Relaxed structures: Fm-3m ScSe(100) on P63/mmc Zr(10-10)

7 cells of ScSe(100) on 6 of Zr(10-10), with [01-3] along [2-42-3]; the film is strained by +0.4% and −4.5% in the plane and +0.8% along its normal. The learned potential PET-MAD placed the film on the substrate, for up to three pairs of terminations. DFT then relaxed up to 6 Å on each side of the interface, with the rest of the substrate held and the rest of the film rigid, and the same atoms of each slab alone.

The interface (35 Sc, 35 Se and 60 Zr atoms), relaxed in r2SCAN+rVV10:
130
Lattice="6.4726 5.1401 0 -6.4726 10.2802 0 0 0 38.4" pbc="T T F"
Zr -0.016 3.857 6.598
Zr 3.22 3.857 6.598
Zr -3.252 8.998 6.598
Zr -0.016 8.998 6.598
Zr 3.22 8.998 6.598
Zr -0.016 14.138 6.598
Zr 1.604 1.286 7.483
Zr -1.632 6.426 7.483
Zr 1.604 6.426 7.483
Zr 4.841 6.426 7.483
Zr -1.632 11.566 7.483
Zr 1.604 11.566 7.483
Zr -1.626 3.86 9.283
Zr 1.611 3.86 9.283
Zr 4.847 3.86 9.283
Zr -4.862 9 9.283
Zr -1.626 9 9.283
Zr 1.611 9 9.283
Zr -0.007 1.29 10.193
Zr -3.243 6.43 10.193
Zr -0.007 6.43 10.193
Zr 3.229 6.43 10.193
Zr -3.243 11.57 10.193
Zr -0.007 11.57 10.193
Zr 0 3.855 12.05
Zr 3.236 3.855 12.05
Zr -3.236 8.995 12.05
Zr 0 8.995 12.05
Zr 3.236 8.995 12.05
Zr 0 14.135 12.05
Zr 1.618 1.285 12.984
Zr -1.618 6.425 12.984
Zr 1.618 6.425 12.984
Zr 4.854 6.425 12.984
Zr -1.618 11.565 12.984
Zr 1.618 11.565 12.984
Zr 1.601 3.833 14.904
Zr 4.831 3.858 14.882
Zr -1.585 8.989 14.88
Zr 1.645 9.015 14.907
Zr -1.611 3.852 14.989
Zr -4.849 8.989 14.96
Zr -0.039 1.247 15.705
Zr 0.039 6.418 15.664
Zr 3.203 6.427 15.663
Zr -3.184 6.452 15.709
Zr -3.235 11.543 15.652
Zr -0.004 11.582 15.658
Zr 3.31 3.876 17.666
Zr -0.032 8.961 17.672
Zr -3.118 8.99 17.834
Zr -0.076 14.121 17.847
Zr 0.132 3.822 17.868
Zr 3.151 9.007 17.881
Zr -4.865 11.44 18.187
Zr -1.613 11.558 18.214
Zr 1.659 11.671 18.181
Zr -1.53 6.298 18.311
Zr 4.794 6.527 18.297
Zr 1.631 6.417 18.378
Se -4.828 8.992 20.151
Se -1.167 9.749 20.303
Se -2.012 13.379 20.301
Se 0.598 2.377 20.405
Se 2.698 10.47 20.397
Se -0.134 6.047 20.629
Se 3.424 6.801 20.622
Sc 2.185 4.458 20.898
Sc 1.108 8.389 20.898
Sc -1.59 3.852 20.967
Sc 5.859 5.234 20.97
Sc -2.567 7.614 20.968
Sc -3.412 11.178 20.953
Sc 0.23 11.948 20.953
Sc -4.825 8.991 23.029
Sc -1.147 9.765 23.126
Sc -2.028 13.358 23.129
Sc 0.71 2.351 23.189
Sc 2.585 10.492 23.184
Sc -0.189 6.055 23.315
Sc 3.486 6.785 23.31
Se -1.59 3.851 23.596
Se 2.12 4.55 23.572
Se 5.804 5.29 23.608
Se -2.507 7.552 23.607
Se 1.177 8.292 23.572
Se -3.455 11.184 23.608
Se 0.278 11.938 23.607
Se 0.723 2.386 26.268
Sc -1.589 3.854 26.268
Sc 2.11 4.588 26.268
Sc 5.808 5.323 26.268
Se -0.202 6.057 26.268
Se 3.497 6.791 26.268
Sc -2.513 7.526 26.268
Sc 1.185 8.26 26.268
Se -4.825 8.994 26.268
Se -1.127 9.729 26.268
Se 2.572 10.463 26.268
Sc -3.438 11.197 26.268
Sc 0.26 11.931 26.268
Se -2.051 13.4 26.268
Se -1.59 3.843 28.92
Se 2.109 4.578 28.92
Se 5.808 5.312 28.92
Se -2.514 7.515 28.92
Se 1.184 8.249 28.92
Se -3.439 11.186 28.92
Se 0.26 11.921 28.92
Sc 0.724 2.373 29.12
Sc -0.2 6.045 29.12
Sc 3.498 6.779 29.12
Sc -4.824 8.982 29.12
Sc -1.125 9.716 29.12
Sc 2.574 10.451 29.12
Sc -2.05 13.388 29.12
Sc -1.585 3.842 31.495
Sc 2.113 4.577 31.495
Sc 5.812 5.311 31.495
Sc -2.51 7.514 31.495
Sc 1.188 8.248 31.495
Sc -3.435 11.185 31.495
Sc 0.264 11.92 31.495
Se 0.725 2.374 31.92
Se -0.2 6.045 31.92
Se 3.499 6.78 31.92
Se -4.823 8.982 31.92
Se -1.124 9.717 31.92
Se 2.574 10.451 31.92
Se -2.049 13.388 31.92

The strained slab of Fm-3m ScSe(100) alone (35 Sc and 35 Se atoms), relaxed in r2SCAN+rVV10:
70
Lattice="6.4726 5.1401 0 -6.4726 10.2802 0 0 0 25.6" pbc="T T F"
Se 0.729 2.38 6.895
Se -0.196 6.052 6.895
Se 3.503 6.786 6.895
Se -4.819 8.989 6.895
Se -1.121 9.723 6.895
Se 2.578 10.457 6.895
Se -2.045 13.395 6.895
Sc -1.583 3.849 7.497
Sc 2.116 4.583 7.497
Sc 5.814 5.318 7.497
Sc -2.507 7.521 7.497
Sc 1.191 8.255 7.497
Sc -3.432 11.192 7.497
Sc 0.267 11.926 7.497
Sc 0.728 2.381 9.663
Sc -0.196 6.052 9.663
Sc 3.503 6.787 9.663
Sc -4.819 8.99 9.663
Sc -1.121 9.724 9.663
Sc 2.578 10.458 9.663
Sc -2.045 13.395 9.663
Se -1.583 3.85 10.126
Se 2.115 4.584 10.126
Se 5.814 5.319 10.126
Se -2.508 7.521 10.126
Se 1.19 8.256 10.126
Se -3.433 11.193 10.126
Se 0.266 11.927 10.126
Se 0.728 2.39 12.809
Sc -1.584 3.858 12.809
Sc 2.115 4.593 12.809
Sc 5.814 5.327 12.809
Se -0.197 6.061 12.809
Se 3.502 6.795 12.809
Sc -2.508 7.53 12.809
Sc 1.19 8.264 12.809
Se -4.82 8.998 12.809
Se -1.121 9.733 12.809
Se 2.577 10.467 12.809
Sc -3.433 11.201 12.809
Sc 0.266 11.935 12.809
Se -2.046 13.404 12.809
Se -1.585 3.847 15.461
Se 2.114 4.582 15.461
Se 5.813 5.316 15.461
Se -2.509 7.519 15.461
Se 1.19 8.253 15.461
Se -3.434 11.19 15.461
Se 0.265 11.925 15.461
Sc 0.729 2.377 15.662
Sc -0.195 6.049 15.662
Sc 3.503 6.783 15.662
Sc -4.818 8.986 15.662
Sc -1.12 9.72 15.662
Sc 2.579 10.455 15.662
Sc -2.045 13.392 15.662
Sc -1.58 3.846 18.037
Sc 2.118 4.581 18.037
Sc 5.817 5.315 18.037
Sc -2.505 7.518 18.037
Sc 1.194 8.252 18.037
Sc -3.43 11.189 18.037
Sc 0.269 11.924 18.037
Se 0.73 2.378 18.462
Se -0.195 6.049 18.462
Se 3.504 6.784 18.462
Se -4.818 8.986 18.462
Se -1.119 9.721 18.462
Se 2.579 10.455 18.462
Se -2.044 13.392 18.462
